Relaxed structures: P-6m2 GaSe(0001) on Fm-3m BaO(100)

6 cells of GaSe(0001) on 5 of BaO(100), with [1-210] along [011]; the film is strained by +3.8% and −0.2% in the plane and −1.1% along its normal. The learned potential PET-MAD placed the film on the substrate, for up to three pairs of terminations. DFT then relaxed up to 6 Å on each side of the interface, with the rest of the substrate held and the rest of the film rigid, and the same atoms of each slab alone.

The interface (35 Ba, 48 Ga, 35 O and 48 Se atoms), relaxed in r2SCAN+rVV10:
166
Lattice="3.9007 0 0 0 19.5034 0 0 0 64" pbc="T T F"
Ba 3.9 -0.001 7.744
Ba 3.9 3.899 7.744
Ba 3.9 7.8 7.744
Ba 3.9 11.701 7.744
Ba 3.9 15.601 7.744
O 1.946 1.942 7.883
O 1.946 5.843 7.883
O 1.946 9.743 7.883
O 1.946 13.644 7.883
O 1.946 17.545 7.883
O 3.893 0.004 10.416
O 3.893 3.905 10.416
O 3.893 7.806 10.416
O 3.893 11.706 10.416
O 3.893 15.607 10.416
Ba 1.953 1.954 10.474
Ba 1.953 5.855 10.474
Ba 1.953 9.755 10.474
Ba 1.953 13.656 10.474
Ba 1.953 17.557 10.474
Ba 0 0 13.254
O 1.95 1.95 13.254
Ba 0 3.901 13.254
O 1.95 5.851 13.254
Ba 0 7.801 13.254
O 1.95 9.752 13.254
Ba 0 11.702 13.254
O 1.95 13.652 13.254
Ba 0 15.603 13.254
O 1.95 17.553 13.254
O 0 0 16.012
Ba 1.95 1.95 16.012
O 0 3.901 16.012
Ba 1.95 5.851 16.012
O 0 7.801 16.012
Ba 1.95 9.752 16.012
O 0 11.702 16.012
Ba 1.95 13.652 16.012
O 0 15.603 16.012
Ba 1.95 17.553 16.012
Ba 0 0 18.771
O 1.95 1.95 18.771
Ba 0 3.901 18.771
O 1.95 5.851 18.771
Ba 0 7.801 18.771
O 1.95 9.752 18.771
Ba 0 11.702 18.771
O 1.95 13.652 18.771
Ba 0 15.603 18.771
O 1.95 17.553 18.771
Ba 1.953 5.841 21.548
Ba 1.952 9.759 21.549
Ba 1.952 17.562 21.547
O 0.002 0.004 21.647
Ba 1.953 1.95 21.57
O 0.002 7.8 21.6
O 0.001 11.702 21.637
Ba 1.951 13.645 21.551
O 0.001 15.602 21.605
O 0.003 3.895 21.652
O 1.954 5.855 24.13
O 1.952 9.752 24.137
O 1.951 13.652 24.14
O 1.953 17.55 24.128
O 1.952 1.95 24.16
Ba 0.002 -0.001 24.315
Ba 0.004 3.899 24.322
Ba 0.003 7.799 24.256
Ba 0 11.7 24.315
Ba 0.002 15.604 24.259
Se 3.874 1.89 27.696
Se 1.923 5.13 27.678
Se 1.925 11.642 27.694
Se 3.874 14.895 27.742
Se 1.924 18.153 27.683
Se 3.873 8.389 27.751
Ga 1.923 2.944 28.832
Ga 3.874 6.171 28.841
Ga 1.923 9.464 28.85
Ga 3.875 12.697 28.846
Ga 1.924 15.978 28.846
Ga 3.875 19.204 28.844
Ga 1.924 2.943 31.271
Ga 3.874 6.192 31.279
Ga 1.924 9.45 31.282
Ga 3.874 12.7 31.283
Ga 1.924 15.958 31.28
Ga 3.874 19.206 31.279
Se 3.874 1.889 32.403
Se 1.924 5.14 32.403
Se 3.874 8.39 32.403
Se 1.924 11.641 32.403
Se 3.874 14.892 32.403
Se 1.924 18.142 32.403
Se 1.925 2.957 35.641
Se 3.876 6.207 35.641
Se 1.925 9.458 35.641
Se 3.876 12.709 35.641
Se 1.925 15.959 35.641
Se 3.876 19.21 35.641
Ga 1.924 0.768 36.767
Ga 3.874 4.019 36.767
Ga 1.924 7.269 36.767
Ga 3.874 10.52 36.767
Ga 1.924 13.77 36.767
Ga 3.874 17.021 36.767
Ga 1.926 0.767 39.199
Ga 3.877 4.018 39.199
Ga 1.926 7.269 39.199
Ga 3.877 10.519 39.199
Ga 1.926 13.77 39.199
Ga 3.877 17.02 39.199
Se 1.926 2.956 40.328
Se 3.877 6.207 40.328
Se 1.926 9.458 40.328
Se 3.877 12.708 40.328
Se 1.926 15.959 40.328
Se 3.877 19.209 40.328
Se 3.873 1.89 43.568
Se 1.923 5.14 43.568
Se 3.873 8.391 43.568
Se 1.923 11.641 43.568
Se 3.873 14.892 43.568
Se 1.923 18.142 43.568
Ga 1.922 2.95 44.696
Ga 3.872 6.201 44.696
Ga 1.922 9.451 44.696
Ga 3.872 12.702 44.696
Ga 1.922 15.952 44.696
Ga 3.872 19.203 44.696
Ga 1.924 2.95 47.13
Ga 3.874 6.2 47.13
Ga 1.924 9.451 47.13
Ga 3.874 12.701 47.13
Ga 1.924 15.952 47.13
Ga 3.874 19.202 47.13
Se 3.874 1.889 48.261
Se 1.924 5.14 48.261
Se 3.874 8.39 48.261
Se 1.924 11.641 48.261
Se 3.874 14.892 48.261
Se 1.924 18.142 48.261
Se 1.925 2.957 51.498
Se 3.876 6.207 51.498
Se 1.925 9.458 51.498
Se 3.876 12.709 51.498
Se 1.925 15.959 51.498
Se 3.876 19.21 51.498
Ga 1.925 0.766 52.629
Ga 3.875 4.017 52.629
Ga 1.925 7.267 52.629
Ga 3.875 10.518 52.629
Ga 1.925 13.768 52.629
Ga 3.875 17.019 52.629
Ga 1.926 0.765 55.071
Ga 3.877 4.016 55.071
Ga 1.926 7.266 55.071
Ga 3.877 10.517 55.071
Ga 1.926 13.768 55.071
Ga 3.877 17.018 55.071
Se 1.927 2.955 56.203
Se 3.878 6.205 56.203
Se 1.927 9.456 56.203
Se 3.878 12.707 56.203
Se 1.927 15.957 56.203
Se 3.878 19.208 56.203

The strained slab of P-6m2 GaSe(0001) alone (48 Ga and 48 Se atoms), relaxed in r2SCAN+rVV10:
96
Lattice="3.9007 0 0 0 19.5034 0 0 0 43.2" pbc="T T F"
Se 3.875 1.885 7.348
Se 1.925 5.136 7.348
Se 3.875 8.386 7.348
Se 1.925 11.637 7.348
Se 3.875 14.887 7.348
Se 1.925 18.138 7.348
Ga 1.924 2.946 8.48
Ga 3.874 6.197 8.48
Ga 1.924 9.447 8.48
Ga 3.874 12.698 8.48
Ga 1.924 15.949 8.48
Ga 3.874 19.199 8.48
Ga 1.923 2.945 10.922
Ga 3.873 6.196 10.922
Ga 1.923 9.447 10.922
Ga 3.873 12.697 10.922
Ga 1.923 15.948 10.922
Ga 3.873 19.198 10.922
Se 3.873 1.886 12.053
Se 1.923 5.137 12.053
Se 3.873 8.387 12.053
Se 1.923 11.638 12.053
Se 3.873 14.888 12.053
Se 1.923 18.139 12.053
Se 1.925 2.954 15.29
Se 3.875 6.204 15.29
Se 1.925 9.455 15.29
Se 3.875 12.706 15.29
Se 1.925 15.956 15.29
Se 3.875 19.207 15.29
Ga 1.923 0.765 16.416
Ga 3.874 4.016 16.416
Ga 1.923 7.266 16.416
Ga 3.874 10.517 16.416
Ga 1.923 13.767 16.416
Ga 3.874 17.018 16.416
Ga 1.926 0.764 18.849
Ga 3.876 4.015 18.849
Ga 1.926 7.266 18.849
Ga 3.876 10.516 18.849
Ga 1.926 13.767 18.849
Ga 3.876 17.017 18.849
Se 1.926 2.953 19.977
Se 3.876 6.204 19.977
Se 1.926 9.455 19.977
Se 3.876 12.705 19.977
Se 1.926 15.956 19.977
Se 3.876 19.206 19.977
Se 3.872 1.887 23.217
Se 1.922 5.137 23.217
Se 3.872 8.388 23.217
Se 1.922 11.638 23.217
Se 3.872 14.889 23.217
Se 1.922 18.14 23.217
Ga 1.921 2.947 24.345
Ga 3.871 6.198 24.345
Ga 1.921 9.448 24.345
Ga 3.871 12.699 24.345
Ga 1.921 15.949 24.345
Ga 3.871 19.2 24.345
Ga 1.923 2.947 26.779
Ga 3.873 6.197 26.779
Ga 1.923 9.448 26.779
Ga 3.873 12.698 26.779
Ga 1.923 15.949 26.779
Ga 3.873 19.199 26.779
Se 3.873 1.886 27.911
Se 1.923 5.137 27.911
Se 3.873 8.387 27.911
Se 1.923 11.638 27.911
Se 3.873 14.888 27.911
Se 1.923 18.139 27.911
Se 1.925 2.954 31.148
Se 3.875 6.204 31.148
Se 1.925 9.455 31.148
Se 3.875 12.706 31.148
Se 1.925 15.956 31.148
Se 3.875 19.207 31.148
Ga 1.924 0.763 32.278
Ga 3.875 4.014 32.278
Ga 1.924 7.264 32.278
Ga 3.875 10.515 32.278
Ga 1.924 13.765 32.278
Ga 3.875 17.016 32.278
Ga 1.926 0.762 34.72
Ga 3.876 4.013 34.72
Ga 1.926 7.263 34.72
Ga 3.876 10.514 34.72
Ga 1.926 13.764 34.72
Ga 3.876 17.015 34.72
Se 1.927 2.952 35.852
Se 3.877 6.202 35.852
Se 1.927 9.453 35.852
Se 3.877 12.704 35.852
Se 1.927 15.954 35.852
Se 3.877 19.205 35.852

The interface (35 Ba, 48 Ga, 35 O and 48 Se atoms), relaxed in r2SCAN+rVV10:
166
Lattice="3.9007 0 0 0 19.5034 0 0 0 64" pbc="T T F"
Ba 3.9 -0.001 7.744
Ba 3.9 3.899 7.744
Ba 3.9 7.8 7.744
Ba 3.9 11.701 7.744
Ba 3.9 15.601 7.744
O 1.946 1.942 7.882
O 1.946 5.843 7.882
O 1.946 9.743 7.882
O 1.946 13.644 7.882
O 1.946 17.545 7.882
O 3.893 0.004 10.415
O 3.893 3.905 10.415
O 3.893 7.806 10.415
O 3.893 11.706 10.415
O 3.893 15.607 10.415
Ba 1.953 1.954 10.474
Ba 1.953 5.855 10.474
Ba 1.953 9.755 10.474
Ba 1.953 13.656 10.474
Ba 1.953 17.557 10.474
Ba 0 0 13.254
O 1.95 1.95 13.254
Ba 0 3.901 13.254
O 1.95 5.851 13.254
Ba 0 7.801 13.254
O 1.95 9.752 13.254
Ba 0 11.702 13.254
O 1.95 13.652 13.254
Ba 0 15.603 13.254
O 1.95 17.553 13.254
O 0 0 16.012
Ba 1.95 1.95 16.012
O 0 3.901 16.012
Ba 1.95 5.851 16.012
O 0 7.801 16.012
Ba 1.95 9.752 16.012
O 0 11.702 16.012
Ba 1.95 13.652 16.012
O 0 15.603 16.012
Ba 1.95 17.553 16.012
Ba 0 0 18.77
O 1.95 1.95 18.77
Ba 0 3.901 18.77
O 1.95 5.851 18.77
Ba 0 7.801 18.77
O 1.95 9.752 18.77
Ba 0 11.702 18.77
O 1.95 13.652 18.77
Ba 0 15.603 18.77
O 1.95 17.553 18.77
Ba 1.953 5.849 21.547
Ba 1.954 13.648 21.547
Ba 1.954 17.569 21.546
O 0.004 0.01 21.648
Ba 1.954 1.954 21.567
O 0.004 3.901 21.644
O 0.004 7.807 21.61
Ba 1.954 9.761 21.552
O 0.005 11.706 21.637
O 0.005 15.608 21.594
O 1.956 5.862 24.126
O 1.956 9.759 24.141
O 1.956 13.661 24.135
O 1.958 17.558 24.128
O 1.959 1.96 24.159
Ba 0.004 15.61 24.249
Ba 0.004 0.007 24.32
Ba 0.004 3.908 24.308
Ba 0.004 7.807 24.268
Ba 0.008 11.706 24.314
Se 0.021 2.223 27.7
Se 1.972 5.466 27.673
Se 0.022 8.725 27.736
Se 1.971 11.97 27.689
Se 1.971 18.484 27.686
Se 0.021 15.225 27.753
Ga 0.021 0.037 28.843
Ga 1.972 3.282 28.836
Ga 0.021 6.509 28.839
Ga 1.972 9.79 28.846
Ga 0.021 13.02 28.845
Ga 1.972 16.311 28.85
Ga 0.021 0.038 31.28
Ga 1.972 3.282 31.273
Ga 0.021 6.53 31.277
Ga 1.972 9.783 31.281
Ga 0.021 13.032 31.284
Ga 1.972 16.294 31.284
Se 0.021 2.225 32.403
Se 1.972 5.475 32.403
Se 0.021 8.726 32.403
Se 1.972 11.976 32.403
Se 0.021 15.227 32.403
Se 1.972 18.477 32.403
Se 1.968 1.158 35.644
Se 0.018 4.409 35.644
Se 1.968 7.659 35.644
Se 0.018 10.91 35.644
Se 1.968 14.16 35.644
Se 0.018 17.411 35.644
Ga 0.017 2.218 36.771
Ga 1.967 5.469 36.771
Ga 0.017 8.719 36.771
Ga 1.967 11.97 36.771
Ga 0.017 15.22 36.771
Ga 1.967 18.471 36.771
Ga 0.019 2.218 39.205
Ga 1.969 5.468 39.205
Ga 0.019 8.719 39.205
Ga 1.969 11.97 39.205
Ga 0.019 15.22 39.205
Ga 1.969 18.471 39.205
Se 1.969 1.157 40.337
Se 0.019 4.408 40.337
Se 1.969 7.659 40.337
Se 0.019 10.909 40.337
Se 1.969 14.16 40.337
Se 0.019 17.41 40.337
Se 0.02 2.225 43.574
Se 1.971 5.476 43.574
Se 0.02 8.726 43.574
Se 1.971 11.977 43.574
Se 0.02 15.227 43.574
Se 1.971 18.478 43.574
Ga 0.019 0.036 44.7
Ga 1.97 3.287 44.7
Ga 0.019 6.537 44.7
Ga 1.97 9.788 44.7
Ga 0.019 13.038 44.7
Ga 1.97 16.289 44.7
Ga 0.021 0.036 47.133
Ga 1.972 3.286 47.133
Ga 0.021 6.537 47.133
Ga 1.972 9.787 47.133
Ga 0.021 13.038 47.133
Ga 1.972 16.288 47.133
Se 0.021 2.225 48.261
Se 1.972 5.475 48.261
Se 0.021 8.726 48.261
Se 1.972 11.976 48.261
Se 0.021 15.227 48.261
Se 1.972 18.477 48.261
Se 1.968 1.158 51.501
Se 0.018 4.409 51.501
Se 1.968 7.659 51.501
Se 0.018 10.91 51.501
Se 1.968 14.16 51.501
Se 0.018 17.411 51.501
Ga 0.018 2.217 52.631
Ga 1.968 5.468 52.631
Ga 0.018 8.719 52.631
Ga 1.968 11.969 52.631
Ga 0.018 15.22 52.631
Ga 1.968 18.47 52.631
Ga 0.018 2.218 55.074
Ga 1.969 5.469 55.074
Ga 0.018 8.719 55.074
Ga 1.969 11.97 55.074
Ga 0.018 15.22 55.074
Ga 1.969 18.471 55.074
Se 1.97 1.157 56.206
Se 0.019 4.408 56.206
Se 1.97 7.658 56.206
Se 0.019 10.909 56.206
Se 1.97 14.159 56.206
Se 0.019 17.41 56.206

The strained slab of P-6m2 GaSe(0001) alone (48 Ga and 48 Se atoms), relaxed in r2SCAN+rVV10:
96
Lattice="3.9007 0 0 0 19.5034 0 0 0 43.2" pbc="T T F"
Se 0.024 2.228 7.349
Se 1.971 5.478 7.348
Se 0.022 8.728 7.347
Se 1.973 11.98 7.348
Se 0.024 15.23 7.348
Se 1.972 18.481 7.349
Ga 0.021 0.039 8.479
Ga 1.974 3.29 8.479
Ga 0.019 6.539 8.479
Ga 1.971 9.789 8.478
Ga 0.022 13.04 8.479
Ga 1.973 16.291 8.479
Ga 0.02 0.039 10.921
Ga 1.97 3.291 10.92
Ga 0.02 6.541 10.92
Ga 1.97 9.79 10.92
Ga 0.02 13.041 10.92
Ga 1.97 16.293 10.92
Se 0.02 2.231 12.051
Se 1.971 5.481 12.051
Se 0.02 8.732 12.051
Se 1.971 11.982 12.051
Se 0.02 15.233 12.051
Se 1.971 18.483 12.051
Se 1.967 1.164 15.291
Se 0.017 4.415 15.291
Se 1.967 7.665 15.291
Se 0.017 10.916 15.291
Se 1.967 14.166 15.291
Se 0.017 17.417 15.291
Ga 0.016 2.224 16.419
Ga 1.966 5.475 16.419
Ga 0.016 8.725 16.419
Ga 1.966 11.976 16.419
Ga 0.016 15.227 16.419
Ga 1.966 18.477 16.419
Ga 0.018 2.224 18.853
Ga 1.968 5.474 18.853
Ga 0.018 8.725 18.853
Ga 1.968 11.976 18.853
Ga 0.018 15.226 18.853
Ga 1.968 18.477 18.853
Se 1.968 1.163 19.984
Se 0.018 4.414 19.984
Se 1.968 7.665 19.984
Se 0.018 10.915 19.984
Se 1.968 14.166 19.984
Se 0.018 17.416 19.984
Se 0.019 2.231 23.221
Se 1.97 5.481 23.221
Se 0.019 8.732 23.221
Se 1.97 11.983 23.221
Se 0.019 15.233 23.221
Se 1.97 18.484 23.221
Ga 0.018 0.042 24.347
Ga 1.969 3.293 24.347
Ga 0.018 6.543 24.347
Ga 1.969 9.794 24.347
Ga 0.018 13.044 24.347
Ga 1.969 16.295 24.347
Ga 0.02 0.042 26.78
Ga 1.971 3.292 26.78
Ga 0.02 6.543 26.78
Ga 1.971 9.793 26.78
Ga 0.02 13.044 26.78
Ga 1.971 16.294 26.78
Se 0.02 2.231 27.908
Se 1.971 5.481 27.908
Se 0.02 8.732 27.908
Se 1.971 11.982 27.908
Se 0.02 15.233 27.908
Se 1.971 18.483 27.908
Se 1.967 1.164 31.148
Se 0.017 4.415 31.148
Se 1.967 7.665 31.148
Se 0.017 10.916 31.148
Se 1.967 14.166 31.148
Se 0.017 17.417 31.148
Ga 0.017 2.223 32.278
Ga 1.967 5.474 32.278
Ga 0.017 8.725 32.278
Ga 1.967 11.975 32.278
Ga 0.017 15.226 32.278
Ga 1.967 18.476 32.278
Ga 0.017 2.224 34.721
Ga 1.968 5.475 34.721
Ga 0.017 8.725 34.721
Ga 1.968 11.976 34.721
Ga 0.017 15.226 34.721
Ga 1.968 18.477 34.721
Se 1.969 1.163 35.853
Se 0.018 4.414 35.853
Se 1.969 7.664 35.853
Se 0.018 10.915 35.853
Se 1.969 14.165 35.853
Se 0.018 17.416 35.853
